Relaxed surfaces of Sr8Ti7O24 (P-1)

Miller indices refer to the conventional cell with roughly a = 3.9 Å, b = 7.8 Å, c = 31.0 Å, alpha = 93.6°, beta = 91.5°, gamma = 90.0°. A slab's termination, or an adsorbate's site, needn't be the most stable one. Unless it was free, the lattice is the bulk crystal's, which may come from another functional.

A (010) slab (192 O, 64 Sr and 56 Ti atoms), relaxed in r2SCAN+U with the first 146 atoms held:
312
Lattice="7.8531 0 0 1.1714 31.1593 0 0 0 30.9672" pbc="T T F"
O 1.158 27.717 11.951
O 5.085 27.717 11.951
Sr 3.151 25.67 12.069
Sr 7.078 25.67 12.069
O 1.155 23.617 12.212
O 5.081 23.617 12.212
Sr 3.172 21.756 12.304
Sr 7.099 21.756 12.304
O 3.256 15.161 12.4
O 7.183 15.161 12.4
O 1.151 20.016 12.447
O 5.077 20.016 12.447
Sr 2.95 17.697 12.562
Sr 6.877 17.697 12.562
O 3.937 10.232 12.895
O 7.863 10.232 12.895
O 1.989 12.238 12.931
O 5.915 12.238 12.931
Ti 3.835 12.157 12.954
Ti 7.762 12.157 12.954
O 4.098 14.204 13.13
O 8.024 14.204 13.13
O 1.972 8.293 13.161
Ti 3.882 8.284 13.179
O 5.898 8.293 13.161
Ti 7.809 8.284 13.179
O 3.925 2.432 13.448
O 7.852 2.432 13.448
O 1.966 4.388 13.409
Ti 3.901 4.386 13.421
O 5.893 4.388 13.409
Ti 7.827 4.386 13.421
O 3.93 6.345 13.384
O 7.857 6.345 13.384
O 1.958 0.487 13.656
Ti 3.921 0.487 13.656
O 5.885 0.487 13.656
Ti 7.848 0.487 13.656
O 1.157 25.789 13.927
O 5.084 25.789 13.927
Ti 1.187 27.748 13.891
O 3.121 27.745 13.903
Ti 5.113 27.748 13.891
O 7.048 27.745 13.903
O 1.163 29.701 13.864
O 5.089 29.701 13.864
Ti 1.205 23.85 14.132
Ti 5.132 23.85 14.132
O 0.99 17.93 14.182
O 4.916 17.93 14.182
O 3.116 23.84 14.15
O 7.042 23.84 14.15
O 3.099 19.895 14.38
O 7.025 19.895 14.38
Ti 1.252 19.976 14.357
Ti 5.179 19.976 14.357
O 1.151 21.901 14.417
O 5.077 21.901 14.417
Sr 2.137 14.437 14.749
Sr 6.064 14.437 14.749
O 3.937 12.117 14.864
O 7.863 12.117 14.864
O 1.832 16.972 14.911
O 5.758 16.972 14.911
Sr 1.915 10.378 15.008
Sr 5.842 10.378 15.008
O 3.933 8.517 15.1
O 7.859 8.517 15.1
Sr 1.936 6.463 15.243
Sr 5.863 6.463 15.243
O 3.929 4.416 15.36
O 7.856 4.416 15.36
Sr 1.949 2.558 15.484
Sr 5.876 2.558 15.484
O 3.92 0.692 15.596
O 7.846 0.692 15.596
Sr 3.136 29.818 15.722
Sr 7.062 29.818 15.722
O 1.156 27.78 15.854
O 5.083 27.78 15.854
Sr 3.148 25.917 15.957
Sr 7.075 25.917 15.957
O 1.151 24.092 16.087
O 5.077 24.092 16.087
Sr 3.166 21.98 16.199
Sr 7.092 21.98 16.199
O 4.135 14.342 16.378
O 8.062 14.342 16.378
O 1.152 19.917 16.353
O 5.079 19.917 16.353
Sr 3.682 17.778 16.464
Sr 7.609 17.778 16.464
O 1.994 12.432 16.777
Ti 3.832 12.391 16.849
O 5.92 12.432 16.777
Ti 7.759 12.391 16.849
O 3.24 15.339 16.955
O 7.166 15.339 16.955
O 3.931 6.571 17.077
O 7.858 6.571 17.077
O 1.972 8.525 17.054
Ti 3.881 8.521 17.08
O 5.899 8.525 17.054
Ti 7.807 8.521 17.08
O 3.947 10.479 17.072
O 7.873 10.479 17.072
O 1.965 4.629 17.302
Ti 3.898 4.63 17.309
O 5.891 4.629 17.302
Ti 7.824 4.63 17.309
O 1.955 0.731 17.548
Ti 3.919 0.731 17.548
O 5.882 0.731 17.548
Ti 7.845 0.731 17.548
O 3.923 2.685 17.508
O 7.849 2.685 17.508
O 1.159 29.936 17.587
O 5.086 29.936 17.587
Ti 1.185 27.99 17.786
O 3.117 27.992 17.794
Ti 5.111 27.99 17.786
O 7.044 27.992 17.794
O 1.135 22.141 18.023
O 5.062 22.141 18.023
Ti 1.202 24.099 18.015
O 3.11 24.095 18.041
Ti 5.128 24.099 18.015
O 7.036 24.095 18.041
O 1.151 26.05 18.018
O 5.078 26.05 18.018
O 1.843 17.282 18.14
O 5.769 17.282 18.14
Ti 1.25 20.23 18.246
Ti 5.177 20.23 18.246
O 3.089 20.189 18.318
O 7.015 20.189 18.318
Sr 1.4 14.843 18.631
Sr 5.327 14.843 18.631
O 3.93 12.703 18.742
O 7.856 12.703 18.742
O 0.947 18.279 18.718
O 4.874 18.279 18.718
Sr 1.917 10.641 18.896
Sr 5.843 10.641 18.896
O 3.932 8.529 19.008
O 7.858 8.529 19.008
O 1.371 31.126 7.817
O 4.91 31.124 7.818
Sr 1.98 1.872 7.909
O 1.157 27.303 8.053
O 5.105 27.3 8.053
Sr 3.142 29.339 8.134
Sr 7.068 29.41 8.086
O 1.164 23.498 8.27
O 5.087 23.497 8.27
Sr 3.143 25.489 8.361
Sr 7.069 25.496 8.353
O 4.171 13.772 8.587
O 8.098 13.771 8.587
O 1.154 19.438 8.583
O 5.079 19.441 8.583
Sr 3.17 21.531 8.596
Sr 7.095 21.531 8.595
Sr 3.685 17.343 8.877
Sr 7.613 17.341 8.877
O 1.997 11.915 9.016
O 5.924 11.917 9.018
Ti 3.785 11.952 9.141
Ti 7.711 11.95 9.141
O 3.407 14.879 9.149
O 7.334 14.878 9.148
O 2.018 4.054 9.168
O 3.96 9.969 9.25
O 3.96 6.073 9.32
O 7.896 6.064 9.32
O 2.005 8.027 9.292
O 5.934 8.02 9.282
O 7.883 9.967 9.251
Ti 3.845 8.089 9.381
Ti 7.774 8.086 9.381
O 0.085 2.227 9.529
O 3.896 2.214 9.542
Ti 3.969 0.304 9.613
Ti 7.826 0.305 9.609
O 5.915 4.126 9.585
Ti 3.894 4.246 9.597
Ti 7.791 4.239 9.607
O 5.899 0.158 9.74
O 1.969 0.235 9.84
Ti 1.17 27.553 9.941
Ti 5.11 27.552 9.942
O 1.164 29.426 9.851
O 5.117 29.424 9.851
O 3.134 27.466 9.992
O 7.061 27.461 9.995
O 1.811 16.786 10.24
O 5.738 16.786 10.238
O 1.164 21.625 10.245
O 5.092 21.625 10.246
Ti 1.185 23.63 10.156
O 3.131 23.565 10.221
Ti 5.113 23.63 10.157
O 7.058 23.565 10.22
O 1.172 25.525 10.177
O 5.098 25.525 10.178
Ti 1.249 19.744 10.426
Ti 5.175 19.744 10.426
O 3.117 19.655 10.515
O 7.043 19.655 10.514
Sr 1.51 14.296 10.73
Sr 5.437 14.296 10.729
O 0.974 17.748 10.949
O 4.901 17.748 10.949
Sr 1.905 10.168 11.023
Sr 5.832 10.164 11.024
O 3.905 12.225 10.953
O 7.833 12.224 10.953
O 3.939 8.045 11.207
O 7.857 8.043 11.207
Sr 5.854 6.245 11.252
Sr 1.929 6.254 11.275
O 3.819 4.34 11.409
O 7.96 4.33 11.414
Sr 5.877 2.209 11.52
Sr 1.954 2.21 11.591
O 3.954 0.35 11.722
O 7.825 0.357 11.72
Sr 3.139 29.612 11.826
Sr 7.065 29.6 11.841
Sr 1.937 6.688 19.13
Sr 5.862 6.676 19.145
O 3.888 4.771 19.235
O 7.872 4.764 19.236
Sr 5.878 2.917 19.376
O 4.024 0.785 19.549
O 7.734 0.793 19.547
Sr 1.954 2.919 19.451
Sr 3.146 30.028 19.723
Sr 7.072 30.021 19.701
O 1.149 28.197 19.759
O 5.069 28.194 19.759
O 1.137 24.122 20.014
O 5.065 24.122 20.014
Sr 3.15 26.134 19.958
Sr 7.077 26.131 19.958
O 3.246 15.659 20.129
O 7.172 15.659 20.13
O 1.132 20.524 20.232
O 5.058 20.524 20.232
Sr 3.153 22.249 20.179
Sr 7.079 22.249 20.18
Sr 2.996 18.195 20.444
Sr 6.922 18.195 20.444
O 3.921 10.754 20.732
O 7.847 10.752 20.733
O 1.973 12.76 20.733
O 5.9 12.759 20.73
Ti 3.874 12.636 20.79
Ti 7.802 12.635 20.79
O 4.07 14.733 20.906
O 7.997 14.732 20.907
Ti 3.895 8.74 21.026
Ti 7.834 8.739 21.026
O 1.952 8.827 20.963
O 5.88 8.823 20.969
O 5.87 4.886 21.121
O 3.894 6.858 21.124
O 7.847 6.855 21.124
O 1.94 4.965 21.228
Ti 0.044 0.881 21.355
Ti 3.943 0.874 21.363
O 1.922 0.99 21.377
O 3.943 2.905 21.418
O 7.753 2.892 21.432
Ti 3.868 4.825 21.36
Ti 7.863 4.825 21.364
Ti 1.222 28.173 21.595
Ti 5.151 28.171 21.595
O 5.046 30.2 21.623
O 8.965 30.209 21.626
O 6.997 28.246 21.673
O 3.068 28.252 21.681
O 5.82 1.058 21.794
Ti 1.223 24.275 21.844
Ti 5.149 24.274 21.844
O 1.113 26.303 21.754
O 5.037 26.302 21.756
O 3.058 24.357 21.916
O 6.985 24.358 21.917
Ti 1.209 20.471 22.052
Ti 5.135 20.47 22.052
O 0.921 18.516 22.196
O 4.848 18.516 22.197
O 3.027 20.401 22.168
O 6.953 20.401 22.167
O 1.089 22.418 22.165
O 5.016 22.418 22.165
Sr 2.1 14.933 22.277
Sr 6.025 14.93 22.277
O 1.625 17.257 22.277
O 5.551 17.257 22.277
Sr 1.928 10.842 22.616
Sr 5.853 10.851 22.61
O 3.939 12.709 22.661
O 7.858 12.707 22.662
Sr 5.866 6.956 22.832
Sr 1.939 6.899 22.874
O 3.906 8.992 22.901
O 7.86 8.987 22.901
Sr 5.857 3.247 23.056
O 4.108 5.15 23.15
O 7.631 5.15 23.152

A (100) slab (144 O, 48 Sr and 42 Ti atoms), relaxed in r2SCAN+U with the first 82 atoms held:
234
Lattice="7.7988 0 0 -1.9453 31.1205 0 0 0 27.1805" pbc="T T F"
O 3.575 14.433 11.633
O 0.334 14.54 11.624
Sr 0.013 17.047 12.024
O 5.86 19.133 11.953
O 1.912 19.179 11.962
Sr 0.018 21.12 11.955
Sr 3.915 21.1 11.959
O 1.944 23.093 12.088
O 5.843 23.082 12.085
Sr 0.008 25.038 12.124
Sr 3.91 25.041 12.124
O 1.948 26.995 12.228
O 5.847 26.992 12.227
Sr 0.004 28.947 12.285
Sr 3.902 28.946 12.284
Sr 1.944 1.731 12.447
Sr 5.841 1.729 12.447
O 1.95 30.899 12.366
O 5.85 30.899 12.366
O -0.001 3.684 12.505
O 3.898 3.681 12.503
Sr 1.935 5.635 12.607
Sr 5.838 5.639 12.607
O 0.002 7.595 12.647
O 3.901 7.583 12.643
Sr 5.832 13.629 12.707
Sr 1.931 9.576 12.773
Sr 5.828 9.556 12.776
O -0.015 11.544 12.778
O 3.934 11.498 12.769
O 5.512 16.136 13.108
O 2.271 16.244 13.098
Sr 1.932 13.764 13.447
Ti 5.877 19.145 13.801
Ti 1.98 19.155 13.801
O 3.889 18.958 13.892
O -0.018 19.3 13.91
O 6.18 17.105 13.987
O 1.631 17.169 14.029
O 2.083 21.071 13.988
O 5.698 21.057 13.975
O -0.008 22.906 14.042
Ti 1.969 23.027 13.995
Ti 5.86 23.02 13.994
O 3.894 23.138 14.052
O 1.844 24.97 14.119
O 5.943 24.965 14.116
O 3.896 26.831 14.185
Ti 1.955 26.921 14.159
Ti 5.857 26.923 14.16
O -0.004 27.012 14.193
O 2.032 28.873 14.258
O 5.762 28.872 14.258
O -0.001 30.741 14.324
Ti 1.949 30.825 14.328
Ti 5.848 30.825 14.328
O 3.899 30.908 14.331
O 0.081 1.657 14.398
O 3.811 1.656 14.397
O 5.847 3.517 14.462
Ti -0.014 3.606 14.495
Ti 3.888 3.607 14.496
O 1.947 3.697 14.47
O -0.1 5.563 14.539
O 3.999 5.558 14.536
O 1.949 7.391 14.603
O 5.851 7.623 14.613
O 4.212 13.36 14.626
Ti -0.017 7.508 14.661
Ti 3.874 7.502 14.66
O 0.146 9.471 14.681
O 3.76 9.458 14.667
O 5.861 11.228 14.745
O -0.337 13.424 14.668
O 1.954 11.571 14.763
Ti -0.034 11.384 14.854
Ti 3.863 11.373 14.854
Sr 3.911 16.765 15.208
O 0.331 14.392 15.547
O 3.572 14.285 15.557
Sr 0.015 20.972 15.879
Sr 3.912 20.952 15.883
O 0.046 14.878 8.013
O 1.829 19.541 8.013
O 5.978 19.536 8.007
Sr 0.09 17.176 8.075
O 1.963 23.238 8.135
O 5.837 23.234 8.136
Sr 3.908 21.209 8.207
Sr 0.014 21.294 8.221
O 1.949 27.119 8.279
O 5.852 27.116 8.28
Sr 0.005 25.204 8.414
Sr 3.903 25.191 8.402
O 1.947 31.009 8.428
O 5.853 31.009 8.428
O -0.012 3.793 8.577
O 3.903 3.792 8.576
Sr 0.002 29.128 8.552
Sr 3.9 29.137 8.556
Sr 1.947 1.947 8.7
Sr 5.841 1.929 8.696
O 0.011 7.71 8.737
O 3.885 7.683 8.731
Sr 1.949 5.846 8.832
Sr 5.835 5.865 8.843
Sr 6.052 13.557 8.786
Sr 1.93 9.866 8.935
O -0.124 11.515 8.924
O 4.014 11.489 8.892
Sr 5.835 9.736 8.981
O 5.677 16.255 9.064
O 2.478 16.501 9.098
Sr 1.781 14.109 9.585
Ti 1.968 19.294 9.787
Ti 5.879 19.302 9.779
O 3.906 19.209 9.937
O 6.16 17.213 9.988
O 1.648 17.274 10.017
O 0 19.394 10.008
Ti 1.964 23.165 10.017
Ti 5.848 23.166 10.017
O 2.048 21.228 10.076
O 5.758 21.221 10.072
O 0.002 23.099 10.082
O 3.902 23.253 10.099
O 1.882 25.112 10.172
O 5.921 25.109 10.172
O 3.901 26.985 10.234
O 0.001 27.128 10.238
Ti 1.955 27.089 10.173
Ti 5.849 27.09 10.173
O 2.027 29.004 10.313
O 5.774 29.004 10.312
Ti 1.945 31.012 10.331
Ti 5.855 31.012 10.331
O 0 30.865 10.385
O 3.9 31.039 10.381
O 0.096 1.786 10.455
O 3.796 1.785 10.455
O 5.846 3.616 10.535
Ti -0.015 3.805 10.486
Ti 3.902 3.811 10.49
O 1.944 3.854 10.523
O -0.146 5.695 10.603
O 4.034 5.69 10.604
Ti 0.008 7.7 10.643
Ti 3.868 7.718 10.641
O 4.155 13.599 10.568
O 1.944 7.459 10.693
O 5.845 7.807 10.675
O 0.206 9.6 10.797
O 3.679 9.601 10.765
Ti -0.013 11.527 10.838
Ti 3.879 11.578 10.781
O 1.939 11.787 10.771
O -0.369 13.576 10.78
O 5.845 11.371 10.884
Sr 3.906 16.965 11.283
O 1.985 19.007 15.908
O 5.794 18.97 15.883
O 1.935 22.943 16.005
O 5.848 22.944 15.996
Sr 0.017 16.889 16.127
Sr 0.018 24.894 16.138
Sr 3.931 24.897 16.136
O 1.948 26.849 16.168
O 5.843 26.852 16.166
Sr -0.004 28.785 16.302
Sr 3.907 28.783 16.305
O 1.949 30.743 16.317
O 5.85 30.746 16.316
Sr 1.918 1.553 16.468
Sr 5.834 1.557 16.467
O -0.002 3.52 16.466
O 3.898 3.517 16.466
Sr 1.906 5.45 16.628
Sr 5.837 5.454 16.628
O -0.006 7.414 16.614
O 3.901 7.403 16.611
O -0.022 11.336 16.741
Sr 1.885 9.376 16.822
Sr 5.851 9.365 16.799
O 3.924 11.411 16.764
Sr 5.884 13.491 16.831
O 5.477 16.036 17.099
O 2.31 16.138 17.152
Sr 1.932 13.54 17.339
Ti 1.965 19.086 17.694
Ti 5.864 19.086 17.67
O -0.021 19.064 17.819
O 5.735 20.914 17.815
Ti 2.013 22.904 17.824
Ti 5.904 22.915 17.819
O 2.014 20.918 17.865
O -0.036 22.819 17.938
O 3.866 22.902 17.93
O 6.153 16.995 18.017
O 3.893 18.751 18.04
O 1.908 24.819 18.006
O 5.84 24.812 17.993
Ti 1.995 26.758 17.993
Ti 5.898 26.797 17.997
O 1.654 17.052 18.111
O -0.021 26.77 18.096
O 3.872 26.76 18.101
Ti 1.909 30.628 18.149
O 1.945 28.721 18.167
O 5.846 28.71 18.167
O 0.02 30.665 18.245
O 3.912 30.659 18.243
Ti 5.806 30.692 18.156
O 0.009 1.477 18.32
O 3.917 1.497 18.318
Ti 3.846 3.38 18.303
Ti -0.057 3.477 18.316
O 1.976 3.428 18.395
O 5.863 3.436 18.394
Ti 3.846 7.25 18.448
O 0.015 5.358 18.468
O 3.913 5.392 18.463
O 1.975 7.321 18.549
Ti -0.056 7.401 18.476
O 5.851 7.335 18.555
O 0.021 9.237 18.588
O 3.872 9.301 18.553
Ti 3.875 11.127 18.606
Ti -0.079 11.404 18.628
O -0.125 13.138 18.641
O 5.813 11.2 18.737
O 1.992 11.33 18.732
O 4.154 13.246 18.854
Sr 3.937 16.423 18.941
O 3.218 14.106 19.419

A (01-1) slab (96 O, 32 Sr and 28 Ti atoms), relaxed in r2SCAN+U with the first 80 atoms held:
156
Lattice="3.9265 0 0 1.1766 31.6444 0 0 0 31.8123" pbc="T T F"
O 3.942 10.975 12.003
O 3.928 1.183 12.246
O 1.16 22.774 12.261
O 1.97 3.118 12.523
Ti 3.903 3.117 12.532
Sr 2.142 13.252 12.462
Sr 3.156 24.8 12.627
O 3.936 5.055 12.784
O 0.995 16.777 12.771
O 1.163 26.813 13.016
O 1.978 6.955 13.242
O 1.837 15.67 13.243
Ti 3.886 6.945 13.266
O 3.104 18.634 13.447
Ti 1.257 18.718 13.444
Sr 3.143 28.644 13.354
O 3.952 8.845 13.74
O 1.173 30.481 13.704
O 1.999 10.81 13.934
Ti 3.837 10.752 13.994
O 4.14 12.759 14.017
O 1.156 20.569 13.976
Sr 1.952 0.838 14.082
Ti 1.21 22.528 14.179
O 3.121 22.514 14.195
O 3.931 2.845 14.456
O 1.162 24.458 14.457
Sr 1.939 4.677 14.814
O 3.245 13.584 14.822
Sr 3.687 16.069 14.946
Ti 1.192 26.365 14.904
O 3.126 26.36 14.915
O 3.937 6.478 15.137
O 1.158 18.17 15.364
O 1.168 28.266 15.358
Sr 1.922 8.553 15.548
Ti 1.171 30.202 15.635
O 3.135 30.202 15.635
Sr 3.171 20.207 15.723
O 3.925 0.494 15.912
O 3.935 10.589 15.906
O 1.156 22.282 16.133
Sr 1.405 12.691 16.324
O 1.966 2.399 16.355
Ti 3.901 2.394 16.366
O 1.848 15.176 16.448
Sr 3.154 24.082 16.457
O 3.93 4.302 16.813
O 1.162 25.914 16.815
O 1.972 6.246 17.076
Ti 3.882 6.232 17.091
Sr 3.141 27.921 17.188
O 3.937 8.19 17.295
O 0.952 16 17.254
O 3.094 17.95 17.336
Ti 1.255 18.007 17.276
O 1.141 19.914 17.53
O 1.17 29.923 17.566
Ti 3.835 10.042 17.826
O 1.989 10.126 17.823
Sr 1.949 0.116 17.916
O 3.256 13.09 18.027
Ti 1.207 21.814 18.004
O 3.115 21.804 18.028
O 3.929 1.947 18.254
O 4.098 11.982 18.499
O 1.156 23.705 18.486
Sr 1.936 3.96 18.643
Ti 1.19 25.642 18.739
O 3.123 25.642 18.747
Sr 2.95 15.507 18.808
O 3.933 5.985 19.01
O 1.165 27.577 19.025
O 1.151 17.784 19.267
Sr 1.915 7.812 19.378
Ti 1.169 29.481 19.467
O 3.132 29.481 19.467
Sr 3.172 19.505 19.556
O 3.937 9.533 19.667
O 1.173 31.385 19.91
O 1.146 19.938 7.835
Sr 3.111 21.367 8.199
O 1.168 23.738 8.448
O 1.959 3.51 8.451
Ti 3.892 3.918 8.768
Sr 3.132 25.359 8.938
O 3.883 5.622 9.084
O 1.17 27.468 9.147
O 1.901 7.55 9.387
Ti 3.946 7.751 9.508
Ti 1.145 19.152 9.508
O 3.846 9.522 9.644
O 1.135 17.373 9.553
Sr 3.136 29.197 9.663
O 3.109 19.384 9.763
O 1.172 31.396 9.889
O 1.157 21.348 9.978
O 1.869 11.413 10.12
Ti 4 11.459 10.235
Ti 1.168 23.158 10.234
Sr 1.954 1.343 10.361
O 3.921 3.31 10.449
O 3.643 13.307 10.375
O 3.128 23.286 10.354
O 1.168 25.18 10.782
Sr 3.094 16.894 10.938
Sr 1.942 5.475 10.998
Ti 1.174 27.014 10.995
O 3.133 27.111 11.068
O 4.145 14.327 11.238
O 3.909 7.371 11.304
O 1.172 29.035 11.362
O 1.145 19.154 11.641
Sr 1.962 9.292 11.669
Ti 1.172 30.851 11.738
Sr 3.149 20.927 11.843
O 3.136 30.915 11.786
O 1.151 21.268 19.915
Sr 2.107 11.733 20.081
O 1.957 1.728 20.214
Ti 3.911 1.609 20.288
Sr 3.153 23.356 20.378
O 3.917 3.661 20.471
O 1.864 14.213 20.628
O 1.156 25.31 20.696
O 0.896 15.276 20.776
O 1.954 5.558 20.95
Ti 3.901 5.463 21.004
Ti 1.181 17.366 21.045
Sr 3.136 27.197 21.079
O 3.044 17.017 21.216
O 1.166 28.912 21.348
O 3.918 7.431 21.392
O 1.961 9.383 21.607
O 4.086 11.339 21.638
O 1.098 19.046 21.648
Ti 3.834 9.284 21.725
Ti 1.231 21.103 21.746
O 3.082 20.985 21.787
O 3.921 1.54 22.136
O 1.136 22.892 22.145
Sr 3.121 31.122 22.09
Sr 1.947 3.257 22.304
O 3.158 12.064 22.491
Ti 1.189 24.943 22.504
O 3.106 24.793 22.554
Sr 3.268 14.519 22.766
O 3.923 5.139 22.856
Sr 1.91 7.119 23.036
O 1.147 26.65 23.067
Ti 1.164 28.754 23.2
O 3.121 28.592 23.257
O 1.157 30.472 23.544
O 3.933 9.113 23.556
Sr 1.292 11.372 23.785
O 1.319 13.734 23.87

A (10-1) slab (144 O, 48 Sr and 42 Ti atoms), relaxed in r2SCAN+U with the first 82 atoms held:
234
Lattice="7.7988 0 0 -1.9479 31.2201 0 0 0 27.1336" pbc="T T F"
Sr 1.944 2.467 11.611
Sr 5.841 2.466 11.611
O -0.004 0.52 11.776
O 3.895 0.52 11.776
Sr 0.002 29.794 11.941
Sr 3.899 29.792 11.941
O 1.946 27.85 12.13
O 5.844 27.847 12.129
O -0.337 14.347 12.345
O 4.212 14.278 12.312
Sr 0.005 25.895 12.273
Sr 3.908 25.899 12.273
Sr 3.911 17.729 12.461
O 5.841 23.95 12.48
O 1.942 23.961 12.482
Sr 0.015 21.987 12.598
Sr 3.912 21.968 12.604
O 5.861 12.178 12.698
O 1.954 12.52 12.672
O 3.76 10.412 12.843
Ti -0.034 12.346 12.786
Ti 3.863 12.336 12.788
O 5.858 20.015 12.845
O 1.909 20.062 12.848
O 0.146 10.427 12.854
O 1.949 8.353 13.039
O 5.851 8.584 13.02
Ti -0.017 8.477 13.081
Ti 3.874 8.47 13.081
O 3.572 15.312 13.119
O 0.331 15.418 13.096
O -0.1 6.532 13.205
O 3.999 6.527 13.203
Sr 0.011 17.955 13.178
O 5.847 4.492 13.386
Ti -0.014 4.585 13.407
Ti 3.888 4.586 13.408
O 1.947 4.672 13.371
O 0.081 2.639 13.556
O 3.811 2.638 13.555
O 1.944 0.61 13.739
Ti -0.005 0.693 13.732
Ti 3.894 0.693 13.732
O 5.844 0.776 13.725
O 2.029 29.968 13.908
O 5.76 29.967 13.908
O 3.894 27.933 14.093
Ti 1.952 28.019 14.055
Ti 5.855 28.021 14.056
O -0.006 28.113 14.078
Sr 5.83 14.65 14.285
O 2.268 17.293 14.345
O 1.842 26.079 14.261
O 5.941 26.074 14.258
O 5.509 17.188 14.367
O -0.011 24.021 14.443
Ti 1.967 24.135 14.382
Ti 5.857 24.129 14.382
O 3.891 24.253 14.424
O 3.931 12.543 14.615
O -0.017 12.59 14.618
O 2.08 22.194 14.621
O 5.695 22.179 14.609
Ti 1.978 20.27 14.676
Ti 5.875 20.26 14.677
O 3.887 20.086 14.791
O -0.02 20.427 14.766
Sr 1.928 10.638 14.859
Sr 5.825 10.618 14.865
O 3.899 8.644 14.981
O 0 8.656 14.984
Sr 1.93 14.877 15.003
O 6.177 18.259 15.118
Sr 1.933 6.707 15.19
Sr 5.835 6.71 15.19
O 1.628 18.328 15.152
O -0.004 4.759 15.334
O 3.895 4.756 15.333
Sr 1.941 2.813 15.522
Sr 5.839 2.812 15.522
O -0.007 0.866 15.687
O 3.893 0.866 15.687
Sr 1.951 1.931 7.927
O -1.793 31.213 7.907
O 1.794 31.213 7.907
O 1.963 27.41 8.21
O 5.836 27.407 8.211
Sr 3.899 29.641 8.162
Sr 0 29.503 8.258
O 4.206 13.946 8.421
O -0.278 13.995 8.502
O 1.941 23.523 8.543
O 5.858 23.515 8.545
Sr -0.001 25.654 8.547
Sr 3.899 25.656 8.543
O 5.895 11.928 8.737
O 1.975 12.144 8.759
Sr 3.878 17.745 8.841
Ti -0.057 12.092 8.921
Ti 3.822 12.091 8.903
O 1.929 19.597 8.894
O 5.856 19.598 8.893
Sr -0.001 21.7 8.863
Sr 3.906 21.76 8.874
O 0.081 10.076 9.027
O 3.869 10.078 8.999
O 1.959 4.143 9.128
O 1.975 8.093 9.137
O 5.879 8.139 9.132
O 3.694 15.136 9.102
Ti 3.842 8.245 9.244
O 0.246 15.152 9.207
O 0.016 6.165 9.344
O 3.915 6.165 9.334
Ti -0.036 8.25 9.25
Sr 0.022 17.571 9.372
O 0.079 2.306 9.534
O 3.831 2.304 9.535
O 5.855 4.21 9.53
Ti -0.022 4.362 9.578
Ti 3.908 4.364 9.575
Ti 3.935 0.44 9.708
Ti 7.761 0.441 9.707
O 5.849 0.278 9.842
O 1.949 0.298 9.893
O 2.014 29.565 9.998
O 5.787 29.564 9.998
O 0 27.678 10.147
Ti 1.961 27.725 10.084
Ti 5.841 27.725 10.085
O 3.899 27.522 10.186
Sr 5.82 14.33 10.275
O 1.847 25.668 10.323
O 5.952 25.665 10.325
O 2.251 16.943 10.402
O 5.531 16.905 10.361
Ti 1.95 23.807 10.42
Ti 5.852 23.803 10.424
O 0 23.591 10.511
O 3.899 23.854 10.465
O 3.907 12.25 10.696
O -0.002 12.26 10.712
Ti 1.953 19.905 10.727
Ti 5.86 19.894 10.727
O 2.128 21.787 10.663
O 5.67 21.778 10.667
Sr 5.816 10.326 10.836
O 3.895 19.611 10.784
O -0.004 20.087 10.795
Sr 1.923 10.34 10.856
Sr 1.965 14.438 10.894
O 0.004 8.299 11.077
O 3.903 8.297 11.07
Sr 1.936 6.433 11.205
Sr 5.837 6.447 11.174
O 6.202 17.909 11.199
O 1.612 17.957 11.234
O 0.099 4.383 11.393
O 3.799 4.386 11.39
Sr 3.893 30.04 15.927
Sr -0.006 30.056 15.926
O 1.942 28.2 16.053
O 5.843 28.201 16.051
O 4.228 14.653 16.226
O -0.361 14.701 16.26
Sr 0.003 26.182 16.291
Sr 3.905 26.194 16.291
O 1.94 24.313 16.392
O 5.835 24.311 16.385
Sr 3.875 18.177 16.587
Sr 0.024 22.288 16.631
Sr 3.916 22.277 16.612
O 5.845 12.529 16.666
Ti -0.021 12.712 16.743
Ti 3.884 12.701 16.743
O 1.946 12.998 16.678
O 5.844 20.348 16.745
O 0.163 10.834 16.793
O 3.72 10.824 16.797
O 1.931 20.357 16.762
Ti -0.003 8.79 17.038
O 1.941 8.773 16.992
Ti 3.882 8.787 17.042
O 5.841 8.999 16.95
O -0.079 6.94 17.11
O 3.961 6.937 17.112
O 0.314 15.704 17.096
O 3.587 15.667 17.057
O 5.841 4.916 17.226
Sr 0.022 18.275 17.192
O 1.942 5.086 17.268
Ti 0.021 4.852 17.42
Ti 3.858 4.852 17.422
Ti 0.02 0.914 17.52
Ti 3.855 0.915 17.52
O 1.939 1.066 17.623
O -0.045 2.982 17.57
O 3.926 2.98 17.571
O 1.957 30.355 17.785
O 5.812 30.354 17.782
O 5.841 1.171 17.876
Ti 1.961 28.244 17.89
Ti 5.864 28.244 17.889
O -0.024 28.419 17.984
O 3.876 28.387 17.98
Sr 5.819 15.032 18.09
O 1.908 26.444 18.142
O 5.842 26.444 18.133
Ti 1.996 24.367 18.22
Ti 5.881 24.362 18.213
O 5.598 17.454 18.259
O -0.038 24.456 18.325
O 3.865 24.521 18.325
O 2.148 17.475 18.365
O 5.757 22.531 18.433
Ti 5.899 20.52 18.538
O 1.975 22.53 18.46
Sr 1.935 10.829 18.591
Sr 5.841 10.901 18.59
O -0.018 13.016 18.571
O 3.913 13.017 18.571
Sr 1.963 14.86 18.622
Ti 2.018 20.521 18.556
O 3.866 20.461 18.692
O -0.054 20.682 18.72
Sr 1.942 6.902 18.941
Sr 5.842 7.019 18.877
O -0.014 9.092 18.913
O 3.895 9.084 18.916
O 6.116 18.617 18.958
O 1.635 18.666 19.041
Sr 5.841 3.335 19.172
O -0.167 5.289 19.211
O 4.051 5.287 19.212
